Relaxed structures: Os3Sr on amorphous HfO2

The learned potential PET-MAD made the oxide and the electrode by melting and quenching. DFT then relaxed the atoms toward forces of 0.1 eV/Å.

A periodic stack of oxide and electrode (Hf42O84Os37Sr12), relaxed in r2SCAN:
175
Lattice="10.5 0 0 0 10.5 0 0 0 25.2545" pbc="T T T"
O 8.389 3.481 0.08
Hf 3.465 6.076 0.068
Hf 4.994 0.491 0.417
Hf 6.477 7.436 0.939
O 6.591 9.584 0.926
O 0.815 2.552 0.97
O 10.229 8.159 1.138
O 5.152 6.022 1.504
O 8.611 1.21 1.595
O 2.956 4.633 1.632
O 0.185 5.017 1.57
O 2.722 7.193 1.677
O 1.397 10.274 1.763
O 4.186 9.809 1.896
Hf 9.9 10.047 1.95
O 5.557 1.458 2.231
O 8.13 6.812 2.214
Hf 1.506 3.615 2.541
Hf 10.083 6.631 2.507
Hf 2.618 8.973 2.754
O 6.102 7.987 2.926
Hf 3.88 5.785 3.034
Hf 6.312 9.982 3.023
O 8.458 9.261 3.215
Hf 8.667 2.265 3.34
O 2.497 2.08 3.536
O 0.772 7.92 3.606
O 10.077 0.695 3.729
Hf 4.496 2.041 3.811
O 10.389 3.369 3.772
O 4.843 4.085 3.768
O 2.131 5.045 4.103
O 3.725 7.567 4.108
O 7.41 0.982 4.179
O 7.612 3.753 4.198
Hf 7.676 7.432 4.21
O 9.266 5.988 4.337
O 4.814 0.112 4.411
O 2.001 9.938 4.579
Hf 1.078 1.371 5.061
O 6.837 9.148 5.09
O 6.183 6.369 5.168
Hf 8.705 10.286 5.313
Hf 6.049 4.271 5.503
Hf 0.876 8.522 5.527
Hf 9.274 4.283 5.578
O 9.292 8.325 5.588
O 9.591 2.204 5.76
O 5.334 2.312 5.761
Hf 4.373 7.232 5.952
O 2.028 2.842 6.143
Hf 2.124 4.845 6.091
Hf 5.71 0.123 6.241
O 4.2 5.184 6.297
O 0.166 10.374 6.254
O 2.275 7.242 6.39
O 0.255 5.002 6.713
O 7.641 4.366 6.753
O 7.619 0.233 6.96
O 5.018 8.762 7.016
Sr 9.949 1.356 8.214
Sr 3.676 2.337 8.176
Sr 7.551 8.618 8.497
Sr 3.237 8.967 9.015
Sr 7.152 4.066 9.323
Sr 0.656 5.289 9.699
Os 2.073 2.579 10.637
Os 3.996 4.809 10.561
Os 0.781 0.262 10.847
Os 8.667 0.201 10.881
Os 8.402 6.387 10.95
Os 5.777 0.185 11.132
Os 9.816 8.511 11.122
Os 9.768 2.449 11.293
Os 4.776 2.627 11.39
Os 7.015 8.319 11.462
Os 3.235 0.47 11.635
Os 5.732 6.053 11.69
Os 4.471 8.491 11.819
Os 7.26 2.096 11.998
Os 2.814 6.488 12.074
Os 1.682 8.694 12.079
Os 8.354 4.477 12.405
Os 0.084 6.468 12.59
Os 2.551 4.019 12.675
Os 1.234 1.823 12.881
Os 7.462 10.2 13.129
Os 10.127 10.139 13.261
Os 8.63 7.926 13.532
Os 6.158 3.877 13.584
Os 0.032 4.002 13.562
Os 4.737 10.219 13.626
Os 9.098 1.808 13.74
Os 3.981 2.108 13.69
Os 5.974 7.723 13.72
Os 4.399 5.53 13.995
Os 3.335 8.048 14.142
Os 2.183 10.353 14.177
Os 6.346 1.518 14.447
Os 1.88 5.763 14.407
Os 0.65 8.187 14.449
Os 7.379 5.839 14.52
Os 9.767 6.017 14.986
Sr 1.849 2.798 15.882
Sr 8.385 9.512 16.2
Sr 8.615 3.183 16.465
Sr 4.469 10.247 16.735
Sr 5.497 6.057 16.951
Sr 1.192 6.992 17.358
O 0.322 2.42 17.876
O 8.373 0.938 18.01
O 5.19 1.396 18.473
O 6.361 9.27 18.504
O 0.01 5.228 18.727
O 7.322 6.599 19.043
O 4.574 7.069 19.05
O 3.046 4.375 19.144
Hf 10.104 0.987 19.152
Hf 6.916 0.512 19.296
Hf 1.095 3.643 19.287
O 10.207 7.909 19.27
O 2.467 1.918 19.568
Hf 4.339 2.616 19.761
Hf 9.151 6.265 19.783
O 1.048 10.167 19.799
Hf 6.144 7.923 20.022
O 5.379 4.419 20.168
O 8.718 0.241 20.521
Hf 3.822 5.838 20.454
O 6.333 1.987 20.635
O 8.669 4.409 20.661
O 2.053 6.695 20.839
Hf 0.918 8.402 20.805
O 6.385 9.864 21.15
Hf 2.08 0.805 21.23
Hf 6.926 3.837 21.302
O 0.898 3.998 21.265
O 7.798 7.524 21.418
O 4.01 1.695 21.595
O 2.676 9.349 21.645
O 10.181 6.672 21.653
O 4.796 7.397 21.653
Hf 9.888 2.763 21.836
Hf 8.396 9.389 22.05
O 3.255 4.692 22.115
O 10.464 9.306 22.337
Hf 6.034 1.077 22.565
O 7.929 2.496 22.633
Hf 1.267 5.573 22.569
O 6.958 5.174 22.765
O 5.506 3.111 22.882
O 2.002 1.738 23.087
O 9.794 4.535 23.105
Hf 3.833 8.495 23.106
Hf 8.606 6.354 23.163
O 7.673 0.11 23.405
Hf 3.483 3.175 23.405
O 2.491 7.003 23.667
O 4.844 10.257 23.661
O 8.709 8.242 23.813
O 10.232 2.141 23.969
O 1.863 4.385 24.26
O 0.006 6.416 24.3
Hf 0.209 8.47 24.412
O 1.965 9.566 24.365
Hf 6.563 4.128 24.466
O 4.586 4.458 24.73
Hf 8.469 1.431 24.777
O 6.367 1.819 24.803
O 4.806 7.582 24.76
Hf 1.462 0.976 24.908
Hf 10.39 4.069 25.011
O 7.398 6.032 24.957
O 9.991 10.404 25.128
O 3.404 1.675 25.209

A periodic stack of oxide and electrode (Hf42O84Os37Sr12), relaxed in r2SCAN:
175
Lattice="10.5 0 0 0 10.5 0 0 0 24.6268" pbc="T T T"
O 9.64 8.11 0.168
Hf 7.618 0.594 0.284
O 4.514 1.962 0.468
O 1.396 6.217 0.547
Hf 2.804 7.87 0.589
O 7.252 2.534 0.938
O 3.949 9.637 0.934
O 9.418 10.467 0.994
O 2.249 1.424 1.519
O 10.285 3.378 1.474
Hf 5.632 8.693 1.454
Hf 0.282 1.478 1.668
O 7.082 7.115 1.734
O 2.804 4.097 1.89
O 4.106 6.966 1.904
Hf 0.794 4.993 2.009
O 6.663 10.429 1.952
O 5.371 4.06 2.091
O 1.628 8.637 2.096
Hf 10.132 8.406 2.24
Hf 3.77 2.345 2.413
O 9.919 6.422 2.385
Hf 7.036 3 2.923
Hf 3.951 5.39 3.087
O 0.282 0.11 3.209
O 8.359 1.539 3.494
O 5.721 8.676 3.497
O 8.505 8.757 3.544
O 3.18 0.815 3.742
O 5.645 1.773 3.695
O 1.912 5.502 3.705
O 7.828 4.587 3.904
Hf 7.242 7.003 3.894
O 0.695 2.685 3.98
Hf 7.052 10.29 4.067
Hf 1.945 9.71 4.212
O 3.669 3.443 4.301
O 0.422 8.085 4.286
O 5.394 6.179 4.537
O 2.994 7.878 4.62
Hf 9.899 1.31 4.866
Hf 1.871 3.652 5.305
O 8.721 6.708 5.312
Hf 4.792 8.484 5.44
Hf 4.219 1.371 5.46
Hf 1.54 6.675 5.454
Hf 9.465 8.621 5.639
O 5.715 10.412 5.634
O 8.49 10.445 5.599
Hf 8.762 4.664 5.691
O 0.556 10.309 5.686
O 0.332 5.001 5.811
O 3.276 10.006 5.892
O 9.277 2.738 6.127
O 3.005 5.341 6.183
Hf 5.22 4.683 6.287
O 2.423 2.147 6.441
O 5.045 2.787 6.68
O 0.563 7.775 6.847
O 7.157 4.804 6.86
O 4.997 7.762 7.178
Sr 1.704 10.098 7.907
Sr 6.537 9.474 8.191
Sr 8.597 2.187 8.528
Sr 3.438 2.812 8.887
Sr 3.604 6.8 8.866
Sr 10.358 6.79 9.036
Sr 6.692 5.337 9.513
Os 10.031 9.757 10.53
Os 4.216 0.001 10.562
Os 10.025 4.026 10.566
Os 7.976 8.075 10.913
Os 5.692 2.105 11.014
Os 5.606 8.536 11.017
Os 7.752 0.318 11.106
Os 1.748 0.391 11.064
Os 2.099 8.395 11.276
Os 9.961 1.612 11.477
Os 1.587 3.038 11.591
Os 7.775 3.176 11.632
Os 1.899 5.572 11.608
Os 8.882 5.721 11.815
Os 4.266 4.184 11.928
Os 4.271 6.746 11.94
Os 10.335 7.802 12.153
Os 3.641 1.683 12.472
Os 5.815 0.028 12.732
Os 6.449 5.311 12.765
Os 8.412 9.323 13.234
Os 8.234 1.433 13.415
Os 6.417 7.813 13.511
Os 2.153 9.873 13.544
Os 5.819 2.734 13.598
Os 0.042 2.84 13.612
Os 0.349 5.374 13.6
Os 2.265 7.249 13.581
Os 2.539 3.806 13.885
Os 8.508 4.237 13.963
Os 8.668 6.855 14.129
Os 4.19 5.618 14.186
Os 4.286 8.653 14.285
Os 0.202 8.569 14.512
Os 10.255 0.435 14.625
Os 4.166 0.709 14.719
Os 1.913 1.644 14.976
Sr 6.841 10.311 15.716
Sr 6.327 5.288 16.321
Sr 1.657 5.466 16.564
Hf 3.987 2.354 16.98
Sr 9.086 7.98 17.107
Sr 2.573 9.536 17.209
O 2.422 3.38 17.907
O 7.14 0.293 18.028
O 5.831 2.988 17.983
O 4.02 0.853 18.278
O 10.383 6.041 18.31
O 9.594 3.241 18.413
O 5.058 5.575 18.519
Hf 7.718 2.196 18.635
O 2.359 6.801 18.635
O 4.702 8.706 18.592
O 0.898 0.501 18.736
Hf 0.925 2.458 18.762
O 7.665 6.904 18.892
Hf 8.776 5.108 18.992
Hf 5.56 10.438 19.156
Hf 4.124 7.021 19.441
O 9.75 8.421 19.514
Hf 5.442 4.116 19.843
Hf 0.781 6.947 19.913
O 7.578 3.712 20.099
O 9.041 1.15 20.159
O 6.396 1.516 20.222
O 1.836 8.748 20.216
Hf 10.436 10.158 20.265
O 4.039 2.956 20.514
O 1.185 2.786 20.714
Hf 8.033 7.875 20.664
O 6.496 9.303 20.716
O 3.904 5.474 20.911
O 9.045 6.032 20.915
O 1.376 5.592 21.234
O 6.272 5.426 21.304
O 4.392 7.918 21.434
Hf 2.786 3.872 21.704
Hf 7.729 1.664 21.776
O 9.021 9.357 21.825
O 0.901 0.14 21.95
O 9.182 3.205 22.113
Hf 2.518 8.732 22.105
Hf 7.956 4.792 22.282
O 0.533 7.887 22.283
O 7.094 7.458 22.532
Hf 0.427 2.241 22.632
Hf 4.914 6.219 22.671
Hf 5.795 9.228 22.678
O 3.937 10.107 22.748
O 6.713 3.132 22.814
O 2.631 2.121 22.873
O 6.544 0.572 23.088
O 1.077 4.056 23.213
Hf 0.739 6.045 23.202
O 2.775 6.969 23.233
O 9.054 0.984 23.279
O 4.176 4.437 23.348
Hf 10.232 9.688 23.499
O 9.206 5.767 23.617
O 6.616 5.391 24.028
O 1.81 9.324 24.034
O 5.009 7.745 24.137
Hf 2.936 0.749 24.264
O 0.778 1.071 24.316
Hf 5.643 3.568 24.472
Hf 7.853 7.097 24.481
O 7.063 9.098 24.49

A periodic stack of oxide and electrode (Hf42O84Os37Sr12), relaxed in r2SCAN:
175
Lattice="10.5 0 0 0 10.5 0 0 0 24.8479" pbc="T T T"
Hf 4.252 3.657 0.181
Hf 0.747 4.368 0.231
Hf 2.521 10.213 0.25
O 0.959 0.994 0.251
O 6.297 0.866 0.422
O 7.005 5.255 1.026
O 9.598 5.806 1.015
Hf 5.981 9.351 0.995
Hf 0.208 7.733 1.094
O 1.697 6.172 1.168
O 4.218 5.677 1.307
O 8.018 2.499 1.492
O 2.463 3.724 1.498
Hf 9.959 1.171 1.626
O 9.861 9.529 1.589
O 10.295 3.359 1.693
O 3.494 0.415 1.826
O 7.519 7.858 1.768
O 2.027 8.86 1.784
O 4.93 2.891 1.867
Hf 8.594 4.445 2.201
Hf 5.831 6.537 2.216
Hf 6.361 1.669 2.488
O 4.94 8.385 2.506
O 7.01 10.223 2.609
O 1.063 1.227 2.848
Hf 2.776 5.303 2.901
O 10.247 7.586 3.209
Hf 8.614 9.069 3.174
Hf 3.344 9.372 3.246
Hf 3.057 1.967 3.292
O 7.06 5.503 3.526
O 9.27 0.506 3.611
O 4.889 0.883 3.704
O 4.53 6.044 3.821
O 6.922 2.9 4.013
O 2.586 7.577 3.989
O 3.701 3.788 4.052
O 9.314 4.661 4.088
O 1.413 5.352 4.394
O 2.572 0.215 4.579
Hf 0.44 0.8 4.739
O 1.534 2.646 4.883
O 8.171 8.126 4.903
Hf 5.619 4.543 5.005
Hf 0.765 7.459 5.039
Hf 8.146 6.122 5.154
O 4.49 9.059 5.418
Hf 3.978 7.114 5.543
O 0.391 9.41 5.504
Hf 0.237 4.121 5.571
Hf 4.587 0.693 5.654
O 9.629 2.179 5.803
O 6.118 6.551 5.798
Hf 7.571 2.287 5.926
O 5.289 2.761 6.055
O 9.998 6.165 6.132
Hf 3.157 3.169 6.166
O 7.442 4.41 6.166
O 4.06 5.117 6.319
O 6.644 0.573 6.39
O 2.226 7.372 6.575
Sr 6.64 8.691 6.922
O 1.494 4.039 7.134
O 3.319 1.331 7.152
Sr 2.302 9.631 7.891
Sr 3.049 5.819 8.5
Sr 7.257 4.71 8.788
Sr 5.276 1.281 8.854
Sr 8.969 0.76 9.013
Sr 10.119 7.442 9.188
Os 4.476 8.607 10.056
Sr 1.677 2.694 10.201
Os 6.951 8.323 10.21
Os 4.784 3.91 10.666
Os 0.81 10.06 10.883
Os 5.606 6.447 11.2
Os 3.213 10.357 11.182
Os 2.357 7.72 11.298
Os 7.329 1.906 11.533
Os 2.993 5.24 11.514
Os 8.201 6.494 11.51
Os 8.576 9.566 11.641
Os 0.449 5.625 11.742
Os 4.61 1.828 11.833
Os 6.04 10.152 11.808
Os 6.834 4.355 12.017
Os 9.931 1.306 12.061
Os 9.311 3.799 12.103
Os 0.014 8.061 12.328
Os 4.481 7.82 12.915
Os 1.824 1.308 13.272
Os 1.945 3.915 13.438
Os 4.575 5.016 13.52
Os 2.086 9.189 13.539
Os 2.267 6.56 13.648
Os 4.204 10.489 13.638
Os 8.014 0.731 13.666
Os 9.175 6.276 13.797
Os 6.633 6.555 13.77
Os 6.33 2.617 13.897
Os 8.648 8.776 14.127
Os 3.91 2.591 14.177
Os 10.222 2.665 14.248
Os 6.217 9.016 14.267
Os 10.436 0.04 14.403
Os 8.17 4.048 14.466
Os 0.396 7.842 14.889
Os 0.467 5.123 15.054
Sr 3.978 7.331 16.095
Sr 2.092 1.144 16.556
Sr 8.172 6.929 16.741
Sr 7.365 1.23 16.771
Hf 0.437 4.862 17.673
O 0.951 2.934 18.196
O 8.995 4.886 18.189
O 1.025 6.682 18.395
O 3.867 4.603 18.499
O 4.002 8.041 18.475
O 6.501 6.45 18.65
O 0.722 10.324 18.594
O 6.375 2.84 18.824
O 9.021 8.26 18.94
O 3.848 1.036 18.992
O 8.694 1.394 19.122
Hf 0.525 8.363 19.225
Hf 0.132 1.545 19.349
Hf 7.38 4.674 19.295
Hf 4.417 2.963 19.503
O 6.414 10.012 19.523
Hf 4.284 6.261 19.57
Hf 4.297 9.636 19.681
Hf 7.269 8.069 19.888
O 2.327 9.123 20.389
Hf 7.213 1.507 20.494
O 5.491 4.811 20.574
O 5.28 7.825 20.704
O 7.979 6.077 20.764
O 2.891 5.938 20.882
O 7.76 3.457 21.009
O 0.296 4.721 20.971
O 0.419 1.794 21.243
O 5.38 2.038 21.165
O 3.046 2.991 21.16
O 0.219 7.711 21.21
O 7.63 8.657 21.736
O 4.603 10.114 21.743
Hf 9.776 6.032 21.925
Hf 2.01 4.586 22.007
Hf 1.674 8.789 22.248
Hf 3.754 1.423 22.276
Hf 6.68 4.784 22.266
O 7.742 0.958 22.41
O 10.451 9.99 22.532
Hf 5.342 8.414 22.693
O 3.437 7.699 22.787
O 2.288 0.161 22.962
O 6.074 6.514 23.107
Hf 0.212 1.564 23.211
Hf 8.66 9.569 23.205
O 8.357 5.409 23.271
O 0.708 5.675 23.369
O 1.499 3.148 23.56
O 6.107 3.527 23.778
O 3.32 5.098 23.791
O 9.43 2.971 23.95
O 3.907 1.929 24.134
O 6.898 8.843 24.119
Hf 7.583 2.065 24.222
O 9.347 7.903 24.229
O 1.579 8.337 24.35
O 8.992 0.567 24.583
Hf 7.61 6.771 24.642
O 4.284 9.217 24.61
Hf 3.287 6.951 24.69

A periodic stack of oxide and electrode (Hf42O84Os37Sr12), relaxed in r2SCAN:
175
Lattice="10.5 0 0 0 10.5 0 0 0 25.3327" pbc="T T T"
O 9.626 0.617 0.132
Hf 5.836 4.652 0.112
O 4.858 0.548 0.181
O 9.1 8.686 0.234
Hf 3.38 2.069 0.359
Hf 3.554 7.514 0.523
O 1.444 1.519 0.734
Hf 7.51 7.41 0.788
O 9.001 3.118 1.028
O 7.279 0.056 1.127
O 9.377 6.395 1.28
O 1.827 6.707 1.304
O 5.525 8.099 1.333
O 4.309 5.825 1.389
O 5.753 3.114 1.528
O 3.216 9.239 1.457
O 3.133 3.507 1.692
O 6.897 5.61 1.732
Hf 7.48 2.029 1.856
O 0.756 9.661 1.86
Hf 5.212 10.099 1.901
Hf 9.264 9.752 2.097
O 3.604 1.11 2.354
O 0.634 4.01 2.487
Hf 9.235 4.749 2.509
Hf 2.502 5.216 2.573
O 7.845 8.368 2.599
O 8.832 0.912 3.087
O 6.04 1.147 3.199
Hf 2.283 10.242 3.182
O 7.931 3.372 3.257
Hf 5.432 5.779 3.256
Hf 4.409 2.906 3.391
O 4.478 9.618 3.835
O 1.168 1.159 3.971
O 3.536 6.488 4.02
O 8.474 5.971 4.06
O 0.959 6.031 4.227
O 9.754 9.162 4.152
Hf 0.728 3.099 4.333
O 2.683 3.903 4.327
O 5.841 4.204 4.45
Hf 7.813 7.867 4.548
O 5.917 7.251 4.806
O 2.15 8.98 4.88
Hf 8.916 0.49 5.112
O 4.248 1.877 5.142
Hf 5.566 0.478 5.179
Hf 7.708 3.5 5.207
O 7.309 9.723 5.153
O 9.566 2.347 5.433
Hf 4.132 8.187 5.374
Hf 2.36 5.593 5.642
Hf 9.9 5.651 5.63
O 7.175 1.66 5.814
Hf 0.344 8.635 5.812
O 9.058 7.527 6.11
O 0.873 4.179 6.164
O 4.71 9.713 6.542
O 10.179 10.304 6.541
O 8.446 4.659 6.669
O 0.967 6.824 6.671
O 3.602 6.796 6.713
Sr 10.206 2.575 7.844
Sr 7.33 5.893 8.45
Sr 4.184 0.856 8.859
Sr 2.463 6.925 9.04
Os 4.865 3.903 10.14
Os 2.337 3.673 10.313
Os 7.42 3.297 10.443
Os 1.012 1.577 10.531
Os 10.046 4.15 10.634
Os 10.329 9.452 10.725
Os 9.044 1.482 10.945
Os 9.834 7.057 11.01
Os 2.239 10.093 11.258
Os 5.419 5.935 11.351
Os 7.889 5.529 11.539
Sr 7.216 8.707 11.515
Os 6.371 1.209 11.598
Os 1.316 5.752 11.695
Os 3.646 7.598 12.019
Os 3.576 1.992 12.076
Os 4.531 10.027 12.181
Os 5.84 3.515 12.449
Os 1.159 3.188 12.533
Os 3.465 4.571 12.507
Os 0.09 0.377 12.848
Os 1.012 8.3 12.803
Os 9 3.405 12.861
Os 8.073 0.949 13.357
Os 9.389 6.557 13.462
Os 2.462 0.356 13.719
Os 4.973 6.574 13.924
Os 5.296 1.205 14.039
Os 7.201 5.262 13.971
Os 2.33 6.279 14.028
Os 9.16 9.147 13.983
Os 2.879 2.846 14.422
Os 0.41 4.896 14.406
Os 3.207 8.609 14.518
Os 5.479 9.315 14.585
Os 7.162 2.857 14.667
Os 7.278 7.682 14.732
Os 4.916 4.091 14.835
Sr 10.437 1.909 15.568
Sr 0.562 8.276 16.07
Sr 7.55 10.464 16.576
Sr 8.598 4.996 16.685
Sr 3.613 0.719 16.854
Sr 2.205 4.568 17.079
Sr 5.266 7.21 17.23
O 9.059 1.479 17.885
O 0.437 9.202 18.497
Hf 0.063 0.633 19.035
O 8.183 4.275 19.043
O 0.783 5.69 19.087
O 3.415 4.114 19.22
O 5.899 2.275 19.305
O 3.629 7.517 19.256
Hf 7.911 2.347 19.416
O 6.189 9.104 19.367
O 5.962 5.909 19.542
O 3.733 0.429 19.613
Hf 0.278 7.553 19.663
O 8.801 7.54 19.812
O 8.697 0.194 20.039
Hf 4.132 2.421 20.162
Hf 4.106 5.737 20.231
O 9.999 2.515 20.252
Hf 4.388 9.139 20.304
Hf 7.765 5.709 20.419
Hf 0.807 4.188 20.515
Hf 7.591 9.097 20.826
O 0.726 0.393 20.931
O 7.604 2.068 21.444
O 2.154 2.805 21.433
O 9.737 5.059 21.408
O 0.993 7.925 21.368
O 2.33 5.454 21.542
O 4.664 3.966 21.606
O 4.314 7.162 21.739
O 7.266 7.278 21.758
Hf 9.515 1.252 21.915
O 5.79 9.376 21.916
O 7.197 4.653 22.01
O 3.115 9.553 21.97
O 4.419 1.425 22.147
Hf 2.201 0.9 22.229
O 8.619 10.005 22.538
Hf 6.208 2.848 22.749
Hf 2.426 7.596 22.673
O 9.524 2.849 23.233
Hf 3.167 4.413 23.22
Hf 5.865 7.255 23.196
O 0.523 0.845 23.419
Hf 8.824 4.92 23.361
O 9.597 6.729 23.575
Hf 4.824 10.345 23.551
O 6.591 0.983 23.696
O 4.755 5.665 23.96
O 4.159 8.33 24.038
O 2.248 6.088 24.078
O 2.858 0.431 24.158
O 2.041 3.15 24.259
O 4.603 3.203 24.326
O 7.189 3.645 24.325
O 1.421 8.412 24.373
O 6.689 8.721 24.396
O 7.142 6.159 24.511
Hf 8.008 10.208 24.466
O 10.385 4.69 24.811
Hf 0.045 2.684 25.023
Hf 0.281 6.668 25.129
Hf 1.065 10.246 25.185

A periodic stack of oxide and electrode (Hf42O84Os37Sr12), relaxed in r2SCAN:
175
Lattice="10.5 0 0 0 10.5 0 0 0 25.3058" pbc="T T T"
Hf 5.337 4.157 0.183
Hf 4.413 0.02 0.284
Hf 0.869 1.529 0.336
Hf 10.177 9.025 0.397
O 9.416 2.355 0.729
O 7.99 5.506 0.793
Hf 7.481 1.439 0.934
O 10.455 4.675 1.066
O 1.287 8.018 1.224
O 5.328 2.33 1.335
O 8.68 10.278 1.284
O 2.219 5.634 1.52
O 0.767 10.399 1.559
O 6.743 7.524 1.851
O 6.281 0.033 2.02
O 9.407 7.798 1.959
O 5.781 4.851 2.154
O 1.099 2.416 2.254
Hf 0.627 6.463 2.379
O 3.751 9.843 2.362
O 7.701 2.937 2.536
Hf 9.731 3.301 2.569
Hf 7.475 5.841 2.716
Hf 7.836 9.092 2.679
Hf 1.87 9.247 2.77
Hf 5.596 3.118 3.235
O 9.525 5.242 3.374
O 3.912 1.836 3.683
O 1.362 7.623 3.794
Hf 5.067 0.016 3.961
Hf 1.998 2.122 3.99
O 1.348 0.175 4.197
O 8.901 9.918 4.247
O 9.599 2.17 4.297
O 8.079 7.211 4.26
O 6.476 9.178 4.345
O 1.476 4.062 4.361
O 6.366 1.636 4.52
O 4.664 4.292 4.582
O 7.36 4.568 4.691
Hf 10.157 0.463 5.424
Hf 7.836 2.65 5.543
Hf 8.989 5.683 5.481
O 4.223 9.99 5.715
Hf 7.935 8.64 5.781
O 1.258 2.031 6.026
Hf 1.181 4.111 6.238
O 0.408 6.041 6.184
O 9.459 3.905 6.441
Hf 5.03 4.565 6.42
O 9.942 9.133 6.378
O 8.593 1.137 6.61
O 8.26 6.889 6.825
O 2.727 7.594 6.918
O 6.447 3.221 6.98
O 3.115 4.091 6.997
Hf 4.47 8.534 7.143
Hf 0.807 7.848 7.2
O 6.576 9.015 7.208
O 5.176 6.383 7.257
Sr 2.972 1.423 7.82
Sr 6.916 0.658 8.452
Sr 9.228 3.567 9.023
Sr 3.15 5.72 8.987
Sr 7.032 7.066 9.042
Os 1.565 9.57 9.562
Os 0.387 7.465 9.805
Os 3.982 9.492 9.798
Os 1.055 1.341 10.399
Os 5.054 0.926 10.804
Os 3.103 2.61 10.923
Os 0.913 4.468 11.095
Os 3.945 7.481 11.249
Os 9.473 6.126 11.353
Sr 9.46 9.59 11.675
Os 9.717 2.293 11.83
Os 1.624 6.779 11.821
Os 7.272 1.614 11.985
Os 5.327 3.284 12.038
Os 7.743 4.304 11.978
Os 5.626 5.875 12.093
Os 3.197 4.827 12.241
Sr 2.554 10.202 12.635
Sr 6.045 9.089 12.75
Os 1.546 2.823 12.916
Os 10.092 4.423 13.359
Os 7.908 6.47 13.535
Os 10.386 7.034 13.58
Os 3.814 6.815 14.035
Os 5.877 1.793 14.139
Os 8.294 2.839 14.133
Os 6.301 4.479 14.154
Os 3.913 3.679 14.348
Os 8.05 0.405 14.44
Os 10.489 1.264 14.364
Os 1.763 5.181 14.526
Os 9.925 9.128 14.93
Os 6.059 6.877 15.079
Os 1.707 7.841 15.135
Os 3.906 9.103 15.22
Os 3.736 1.31 15.433
Os 1.698 2.731 15.43
Os 5.951 10.181 15.746
Os 1.695 10.332 15.755
Os 7.701 8.485 15.884
Sr 9.278 5.532 16.445
Sr 5.962 3.074 16.989
Sr 3.499 6.136 17.469
Hf 1.019 8.69 17.82
Sr 10.097 1.621 18.008
O 6.861 5.119 18.025
Hf 3.317 0.679 18.104
O 1.112 6.713 18.283
O 9.647 3.994 18.597
Hf 7.137 7.348 18.725
O 10.206 9.746 18.817
O 7.246 2.407 18.948
O 4.333 2.587 18.918
O 2.687 9.246 18.909
O 1.909 1.639 19.136
O 5.097 7.495 19.095
O 9.018 6.356 19.178
O 4.851 0.051 19.491
Hf 7.812 4.353 19.496
Hf 0.293 5.422 19.546
O 7.581 9.019 19.574
O 2.537 5.043 19.843
Hf 5.82 1.715 20.195
Hf 2.771 3.041 20.292
Hf 4.221 8.791 20.257
O 7.016 5.995 20.546
Hf 9.211 9.735 20.537
O 0.629 3.487 20.773
O 9.62 1.09 21.069
O 6.813 3.503 21.278
O 0.451 6.266 21.412
O 4.251 2.17 21.474
O 0.239 8.936 21.616
O 6.821 0.748 21.746
Hf 2.487 5.916 21.828
O 2.794 8.191 21.83
O 4.481 6.294 21.869
O 8.342 8.682 22.099
O 5.072 9.225 22.077
Hf 0.125 2.309 22.231
O 2.666 3.974 22.304
Hf 6.293 5.471 22.266
O 1.915 1.184 22.436
Hf 9.77 7.313 22.862
Hf 1.584 9.631 22.947
Hf 6.928 2.324 23.124
O 8.912 2.985 23.109
O 6.36 7.435 23.14
Hf 6.832 9.575 23.063
Hf 3.451 2.396 23.437
O 5.429 3.801 23.377
O 7.969 5.649 23.525
Hf 4.306 7.752 23.517
O 2.678 6.352 23.817
O 5.061 1.242 24.039
O 10.476 5.647 24.005
O 0.606 8.196 24.006
O 0.23 0.174 24.287
O 7.509 0.668 24.306
O 0.886 3.097 24.256
O 3.203 9.333 24.324
O 8.592 8.221 24.562
Hf 9.136 4.31 24.749
O 5.679 8.997 24.842
O 5.229 6.113 24.899
O 7.181 3.214 25.042
O 3.422 3.792 25.015
Hf 1.759 5.007 25.051
Hf 7.032 7.074 25.113
O 2.816 1.248 25.226
